Relaxed point defects in MgZn2 (Fd-3m)

Each is one defect in a periodic cell, named by the atoms that it adds and removes. Nearby atoms may have rearranged, and its site needn't be the most stable one. Unless it was free, the lattice is the bulk crystal's, which may come from another functional.

One Mg vacancy (Mg15Zn32), relaxed in r2SCAN:
47
Lattice="-7.2814 7.2814 0 0 -7.2814 -7.2814 -7.2814 0 7.2814" pbc="T T T"
Zn -3.635 -5.46 -5.46
Zn -5.46 -3.635 -5.46
Zn -7.281 -1.812 -5.461
Zn -9.094 0 -5.461
Mg -0.843 -4.618 -4.618
Mg -4.618 -0.843 -4.618
Zn -5.46 -5.46 -3.635
Zn -3.638 -3.638 -3.638
Zn -1.823 -1.823 -3.638
Zn -7.281 0 -3.649
Mg -6.364 -2.731 -2.731
Mg -10.012 0.918 -2.731
Zn -7.281 -5.461 -1.812
Zn -1.823 -3.638 -1.823
Zn -3.638 -1.823 -1.823
Zn -12.743 0 -1.812
Zn -5.46 -0.001 -1.826
Zn -7.283 1.822 -1.826
Mg -8.192 -0.91 -0.91
Mg -4.551 2.731 -0.91
Mg -4.618 -4.618 -0.843
Mg -0.843 -0.843 -0.843
Zn -9.094 -5.461 0
Zn -7.281 -3.649 0
Zn -12.743 -1.812 0
Zn -5.46 -1.826 -0.001
Zn -10.93 0 0
Zn -3.635 -0.001 -0.001
Zn -9.108 1.822 -0.001
Zn -7.283 3.647 -0.001
Mg -10.012 -2.731 0.918
Mg -6.371 0.91 0.91
Mg -10.012 4.551 0.903
Zn -7.283 -1.826 1.822
Zn -9.108 -0.001 1.822
Zn -10.93 1.82 1.82
Zn -12.743 3.633 1.82
Mg -4.551 -0.91 2.731
Mg -8.192 2.731 2.731
Zn -7.283 -0.001 3.647
Zn -12.743 1.82 3.633
Zn -10.923 3.64 3.64
Zn -9.101 5.462 3.64
Mg -10.012 0.903 4.551
Mg -13.66 4.551 4.551
Zn -9.101 3.64 5.462
Zn -10.923 5.462 5.462

One Zn vacancy (Mg16Zn31), relaxed in r2SCAN:
47
Lattice="-7.2814 7.2814 0 0 -7.2814 -7.2814 -7.2814 0 7.2814" pbc="T T T"
Mg -0.898 -4.552 -4.552
Mg -4.552 -0.898 -4.552
Zn -3.641 -3.641 -3.641
Zn -7.281 0 -3.641
Mg -6.383 -2.73 -2.73
Mg -10.011 0.898 -2.73
Zn -3.642 -1.818 -1.818
Zn -5.454 0.009 -1.834
Zn -7.272 1.828 -1.834
Zn -9.099 3.639 -1.818
Mg -4.552 -4.552 -0.898
Mg -8.197 -0.915 -0.915
Mg -0.913 -0.913 -0.913
Mg -4.542 2.739 -0.917
Zn -7.281 -3.641 0
Zn -5.454 -1.834 0.009
Zn -10.922 0 0
Zn -3.641 0 0
Zn -9.115 1.828 0.009
Zn -7.281 3.641 0
Mg -10.011 -2.73 0.898
Mg -13.648 0.915 0.915
Mg -6.368 0.913 0.913
Mg -10.02 4.542 0.917
Zn -7.272 -1.834 1.828
Zn -9.115 0.009 1.828
Zn -3.639 1.818 1.818
Zn -5.464 3.642 1.818
Zn -7.291 5.454 1.834
Zn -9.109 7.272 1.834
Zn -10.902 1.88 1.88
Zn -12.683 3.661 1.88
Mg -4.542 -0.917 2.739
Mg -8.198 2.739 2.739
Zn -9.099 -1.818 3.639
Zn -7.281 0 3.641
Zn -5.464 1.818 3.642
Zn -9.162 5.401 3.621
Zn -12.683 1.88 3.661
Mg -10.02 0.917 4.542
Mg -13.646 4.542 4.542
Zn -9.162 3.621 5.401
Zn -10.942 5.401 5.401
Zn -7.291 1.834 5.454
Zn -12.729 7.272 5.454
Zn -9.109 1.834 7.272
Zn -12.729 5.454 7.272
